Relaxed surfaces of RhVO4 (Cmcm)

Miller indices refer to the conventional cell with roughly a = 5.6 Å, b = 8.3 Å, c = 6.1 Å. A slab's termination, or an adsorbate's site, needn't be the most stable one. Unless it was free, the lattice is the bulk crystal's, which may come from another functional.

A (112) slab (32 O, 8 Rh and 8 V atoms), relaxed in r2SCAN:
48
Lattice="5.0197 0 0 -1.1281 11.1413 0 0 0 23.871" pbc="T T F"
O 0.279 1.73 6.754
O 3.268 3.971 7.223
O 3.59 6.854 7.377
O -0.453 9.543 7.644
V 4.671 3.095 7.663
Rh 2.248 5.528 7.968
O 0.77 4.226 8.141
Rh 4.919 0.276 8.163
V -0.532 7.961 8.312
O 1.099 7.153 8.679
O 2.274 10.437 8.89
O 4.169 1.98 8.996
O 3.606 8.039 9.733
O 0.765 0.107 9.936
O 2.567 5.411 9.92
V 1.352 10.661 10.255
O 1.535 2.749 10.366
Rh 1.976 7.252 10.504
Rh -0.101 1.747 10.814
V 2.406 3.964 11.075
O 1.375 9.106 11.136
O 3.272 0.661 11.163
O 0.349 6.453 11.395
O 4.055 3.41 11.538
O 2.91 7.342 12.333
O 1.596 4.299 12.475
O 0.571 1.646 12.735
O 3.694 10.091 12.708
V -0.46 6.788 12.796
Rh 2.046 9.005 13.057
Rh -0.03 3.499 13.367
O 0.411 8.003 13.505
V 0.594 0.091 13.616
O 1.181 10.645 13.935
O 4.398 5.341 13.951
O 3.359 2.713 14.138
O 2.797 8.772 14.875
O 4.691 0.315 14.981
O 0.847 3.599 15.192
V 2.477 2.791 15.559
O 1.176 6.526 15.73
Rh 2.047 10.476 15.708
Rh -0.302 5.224 15.903
O 2.398 1.209 16.227
V 2.295 7.657 16.208
O 3.375 3.898 16.494
O 3.697 6.781 16.648
O 1.667 9.022 17.117

A (112) slab (32 O, 8 Rh and 8 V atoms), relaxed in r2SCAN:
48
Lattice="5.0197 0 0 -1.1281 11.1413 0 0 0 25.8605" pbc="T T F"
O -1.019 10.381 7.28
O 2.949 0.488 8.369
O 3.601 3.197 8.518
O -0.49 5.863 8.584
V 3.411 10.933 8.653
Rh 2.077 2.025 9.082
Rh 3.913 7.594 9.198
O 0.473 0.998 9.403
V 4.442 4.336 9.412
O 2.141 7.011 9.7
O 1.087 3.725 9.787
O 3.347 9.464 9.774
O 3.583 4.585 10.828
O 2.529 1.984 10.987
O -0.304 7.708 10.995
V 1.413 7.176 11.219
O 0.499 10.388 11.279
Rh 1.95 3.814 11.6
Rh 3.862 9.4 11.699
V 2.454 0.471 12.022
O 2.228 8.337 12.064
O 1.42 5.676 12.183
O 0.303 3.048 12.438
O 3 11.083 12.411
O 1.642 0.796 13.422
O 2.837 3.902 13.449
O -0.602 9.309 13.677
V 4.512 3.373 13.839
O 3.609 6.648 13.796
Rh 1.975 5.585 14.161
Rh 5.016 0.03 14.26
O 0.318 4.597 14.582
V -0.595 7.809 14.641
O 4.437 1.86 14.874
O 1.121 7.277 14.865
O 2.254 10.4 15.033
O 0.859 0.119 16.074
O 2.49 5.521 16.087
O 3.697 7.974 16.161
V 1.396 10.649 16.449
O 1.472 2.846 16.458
Rh 1.925 7.391 16.663
Rh -0.131 1.819 16.778
V 2.426 4.051 17.208
O 3.364 0.646 17.343
O 1.307 9.122 17.276
O 4.017 3.356 17.492
O 1.836 4.604 18.581

A (221) slab (80 O, 20 Rh and 20 V atoms), relaxed in r2SCAN:
120
Lattice="10.0395 0 0 1.9458 13.2417 0 0 0 25.3988" pbc="T T F"
O 3.166 6.395 7.342
O 5.451 7.931 7.263
O 8.238 6.765 7.439
O 10.892 7.84 7.586
O 9.737 1.869 7.749
O 4.836 1.906 7.759
O 3.284 9.319 7.868
O 1.656 3.795 8.123
O 6.7 3.948 8.107
V 4.087 7.801 8.05
V 9.312 7.964 8.197
O 9.28 9.642 8.229
Rh 11.449 9.596 8.31
Rh 4.975 0.231 8.442
Rh 9.888 0.176 8.385
V 7.62 5.306 8.424
V 2.579 5.151 8.469
O 2.28 11.499 8.86
O 7.509 11.657 8.955
O 4.19 4.715 9.111
O 9.175 4.72 9.08
O 5.201 12.996 9.246
O 10.154 12.981 9.243
Rh 5.204 3.022 9.286
Rh 10.176 2.975 9.272
O 6.717 6.103 9.545
O 1.676 6.019 9.556
O 1.078 1.244 9.744
O 6.1 1.291 9.831
O 9.39 7.606 9.942
O 4.374 7.656 9.854
O 3.618 2.284 10.188
O 8.631 2.253 10.243
V 2.685 0.909 10.348
O 1.552 9.281 10.316
V 7.7 0.881 10.4
O 6.599 9.411 10.394
Rh 10.045 5.802 10.542
Rh 5.05 5.868 10.517
V 2.481 10.795 10.457
V 7.494 10.844 10.457
O 0.654 3.958 11.036
O 5.717 4.021 11.045
O 4.136 10.631 11.077
O 9.187 10.569 11.137
Rh 5.01 8.802 11.435
Rh 10.012 8.75 11.488
O 11.714 11.777 11.498
O 6.675 11.858 11.506
O 3.393 5.677 11.594
O 8.376 5.659 11.606
O 5.885 7.055 11.926
O 10.898 6.976 11.95
O 2.575 0.329 12.066
O 7.623 0.278 12.102
O 3.362 8.228 12.422
V 2.561 6.773 12.514
V 7.563 6.761 12.535
O 8.431 8.185 12.523
Rh 10.078 11.634 12.62
Rh 5.063 11.695 12.596
O 4.764 1.902 12.693
V 0.594 3.315 12.702
V 5.632 3.327 12.681
O 9.833 1.86 12.794
O 5.572 9.81 13.114
O 10.619 9.759 13.15
O 7.31 3.033 13.29
O 2.297 3.111 13.265
O 4.819 4.429 13.61
O 9.801 4.411 13.622
Rh 3.183 1.337 13.728
O 8.465 11.471 13.71
O 3.427 11.552 13.717
Rh 8.185 1.286 13.781
O 11.004 12.699 14.139
O 5.954 12.76 14.079
O 2.502 6.129 14.18
O 7.478 6.067 14.171
Rh 8.145 4.219 14.698
Rh 3.149 4.286 14.674
O 6.596 0.677 14.822
V 5.494 9.206 14.816
V 2.62 12.534 14.759
V 7.647 12.485 14.759
O 1.604 0.806 14.9
V 10.51 9.179 14.868
O 4.564 7.835 14.973
O 9.577 7.804 15.027
O 3.805 2.482 15.274
O 8.821 2.432 15.361
O 7.095 8.796 15.384
O 2.078 8.843 15.472
O 6.478 3.984 15.671
O 1.479 4.068 15.66
Rh 3.019 7.112 15.944
Rh 7.991 7.066 15.93
O 4.987 10.348 15.973
O 9.94 10.333 15.97
O 4.02 5.367 16.136
O 9.005 5.373 16.105
O 7.631 11.672 16.26
O 2.821 11.83 16.356
V 10.616 4.937 16.747
V 5.575 4.782 16.792
Rh 3.307 9.911 16.831
Rh 8.22 9.857 16.774
Rh 1.746 0.492 16.906
O 3.915 0.446 16.987
V 3.883 2.124 17.019
O 6.494 6.139 17.109
O 1.499 6.293 17.093
V 9.108 2.287 17.166
O 9.91 0.768 17.348
O 3.458 8.219 17.467
O 8.358 8.182 17.457
O 2.303 2.248 17.63
O 4.956 3.322 17.777
O 10.029 3.692 17.874
O 7.744 2.157 17.953

A (011) slab (40 O, 10 Rh and 10 V atoms), relaxed in r2SCAN:
60
Lattice="5.5552 0 0 0 10.4122 0 0 0 26.8034" pbc="T T F"
O 0 1.582 7.281
O 0 6.581 7.304
O 1.395 9.102 7.383
O 4.161 9.102 7.383
V 0 8.25 7.91
Rh 2.778 10.003 8.418
Rh 0 5.047 8.453
V 0 1.637 8.869
O 0 3.257 9.36
O 1.491 0.773 9.493
O 4.065 0.773 9.493
O 0 8.142 9.584
O 1.307 5.667 9.79
O 4.249 5.667 9.79
O 2.778 8.656 9.755
O 2.778 3.213 9.869
V 2.778 4.786 10.38
Rh 2.778 1.516 10.864
Rh 0 6.728 10.939
V 2.778 8.632 11.426
O 2.778 10.22 11.861
O 2.778 4.781 12.031
O 1.309 7.792 12.057
O 4.246 7.792 12.057
O 1.48 2.287 12.252
O 4.075 2.287 12.252
O 0 5.261 12.293
O 0 10.274 12.391
V 0 1.456 12.856
Rh 2.778 3.358 13.402
Rh 0 8.564 13.402
V 0 5.261 13.947
O 0 6.854 14.412
O 0 1.456 14.51
O 1.48 4.429 14.551
O 4.075 4.429 14.551
O 1.309 9.337 14.746
O 4.246 9.337 14.746
O 2.778 1.936 14.773
O 2.778 6.908 14.943
V 2.778 8.497 15.378
Rh 2.778 5.2 15.939
Rh 0 10.401 15.864
V 2.778 1.931 16.423
O 2.778 3.503 16.934
O 1.307 1.05 17.014
O 4.249 1.05 17.014
O 2.778 8.472 17.049
O 0 8.987 17.219
O 1.491 5.943 17.31
O 4.065 5.943 17.31
O 0 3.46 17.443
V 0 5.08 17.934
Rh 0 1.669 18.351
Rh 2.778 7.126 18.385
V 0 8.879 18.894
O 1.395 8.026 19.421
O 4.161 8.026 19.421
O 0 0.135 19.5
O 0 5.135 19.523

A (010) slab (24 O, 6 Rh and 6 V atoms), relaxed in r2SCAN:
36
Lattice="5.5552 0 0 0 6.2034 0 0 0 27.1037" pbc="T T F"
O 3.977 5.038 7.395
O 1.148 4.402 7.679
V 2.619 4.778 8.436
Rh 5.072 4.074 8.702
O 0.052 2.212 8.907
O 3.187 3.463 9.48
O 2.537 6.074 9.505
O 5.339 5.789 9.6
V 0.011 1.127 10.184
O 1.462 1.442 11.226
O 4.112 1.425 11.21
Rh 2.838 3.013 11.421
Rh 2.756 6.116 11.469
O 1.491 4.523 11.643
O 4.081 4.556 11.723
V 0.027 4.513 12.721
O 2.72 2.709 13.385
O 2.818 0.069 13.453
O 5.535 3.17 13.679
O 0.078 5.811 13.748
V 2.771 1.411 14.411
O 4.273 1.455 15.41
O 1.307 1.421 15.49
Rh 0.041 3.014 15.663
Rh 5.516 6.114 15.711
O 1.336 4.544 15.906
O 4.242 4.527 15.923
V 2.787 4.229 16.948
O 3.012 2.688 17.532
O 0.261 2.972 17.627
O 5.169 0.361 17.654
O 2.747 5.316 18.224
Rh 3.283 0.974 18.431
V 0.182 1.677 18.696
O 1.653 1.302 19.455
O 4.379 1.94 19.736

A (111) slab (48 O, 12 Rh and 12 V atoms), relaxed in r2SCAN:
72
Lattice="7.98 0 0 -2.448 9.7364 0 0 0 25.6872" pbc="T T F"
O 3.52 8.868 7.275
O 5.085 3.642 7.49
Rh 5.242 8.988 8.015
O 2.484 4.178 8.121
O 5.578 6.996 8.06
O 7.484 1.266 8.224
O 1.052 8.996 8.373
V 4.048 3.679 8.69
V 2.611 8.504 8.727
O -0.153 3.975 8.89
Rh 1.25 5.307 9.084
Rh 2.455 0.653 9.305
O 2.686 6.776 9.266
O -1.363 9.064 9.34
O 3.983 1.928 9.35
V -0.231 2.364 9.466
V -1.642 7.255 9.537
O -0.145 6.564 9.707
O 4.604 4.781 9.906
O 3.167 9.498 9.969
O 1.319 2.058 10.053
O 6.615 2.227 10.92
O 1.842 5.043 10.942
Rh 3.582 6.086 10.949
Rh 4.853 1.244 11
O 5.326 7.085 11
O 3.133 0.191 11.072
O 3.991 2.714 12.04
O 2.702 7.579 11.98
O 0.465 0.434 12.122
O -0.796 5.276 12.12
V 0.764 4.819 12.419
V -0.442 9.696 12.496
O 5.713 0.535 12.704
O 4.421 5.388 12.688
Rh 7.261 1.84 12.821
Rh 5.982 6.666 12.866
O 0.842 3.118 13
O -0.45 7.971 12.983
V 3.257 8.546 13.191
V 4.499 3.686 13.268
O 6.059 3.229 13.567
O 1.272 5.792 13.648
O 4.798 8.072 13.565
O 2.562 0.927 13.707
O 2.13 8.315 14.615
O -0.063 1.421 14.688
Rh 1.681 2.42 14.738
O 3.421 3.463 14.746
Rh 0.41 7.262 14.687
O -1.352 6.278 14.767
O 3.944 6.447 15.635
O -0.352 8.745 15.718
O 0.659 3.725 15.782
O 5.408 1.942 15.98
V 6.905 1.25 16.15
V 5.494 6.141 16.221
O 1.28 6.577 16.337
O 4.178 9.178 16.347
O 2.577 1.73 16.421
Rh 2.808 7.852 16.382
Rh 4.013 3.199 16.603
O 5.416 4.531 16.797
V 2.652 0.002 16.96
V 1.215 4.827 16.997
O 1.763 9.247 17.315
O 5.759 7.24 17.463
O -0.315 1.51 17.627
O 2.779 4.327 17.566
Rh 5.553 9.255 17.672
O 0.178 4.864 18.197
O -0.705 9.375 18.413

A (001) slab (32 O, 8 Rh and 8 V atoms), relaxed in r2SCAN:
48
Lattice="5.0197 0 0 -1.1281 9.2545 0 0 0 26.9669" pbc="T T F"
O 3.931 6.931 7.126
O 1.54 1.003 7.517
Rh -0.908 8.795 7.6
V -0.495 6.302 8.697
O 4.237 0.817 8.837
V 2.512 1.528 8.845
O 0.99 5.527 8.754
O 2.565 3.225 8.874
O -0.202 8.016 9.239
O 3.485 5.599 9.766
O 1.729 1.054 10.23
Rh 1.914 4.535 10.217
O 0.3 3.445 10.545
Rh -1.045 9.242 10.536
O 2.344 8.145 10.699
O 2.826 3.655 11.823
O 1.374 5.798 11.811
V 4.485 2.969 11.889
O 4.427 1.173 12.023
V 1.472 7.589 11.993
O -0.199 8.288 12.077
O 0.303 3.554 13.192
O 2.273 8.109 13.348
Rh 1.944 4.63 13.366
O 3.564 5.773 13.619
Rh -1.126 9.251 13.601
O 1.643 1.073 13.775
O 2.539 3.454 14.944
O 1.017 5.594 14.89
V -0.654 6.292 14.974
O 4.14 0.972 15.144
V 2.48 1.658 15.078
O -0.556 8.084 15.156
O 3.493 5.737 16.268
O 1.646 1.182 16.422
Rh 1.863 4.64 16.431
O 0.217 3.573 16.737
Rh 0.031 0.092 16.75
O 2.353 8.283 17.201
O 1.02 5.866 17.728
O 4.4 1.402 18.093
V 4.453 3.099 18.121
O 2.729 3.81 18.13
O -0.172 8.355 18.213
V 1.313 7.58 18.27
O 0.406 3.624 19.449
Rh 1.725 5.087 19.366
O 1.907 6.95 19.841
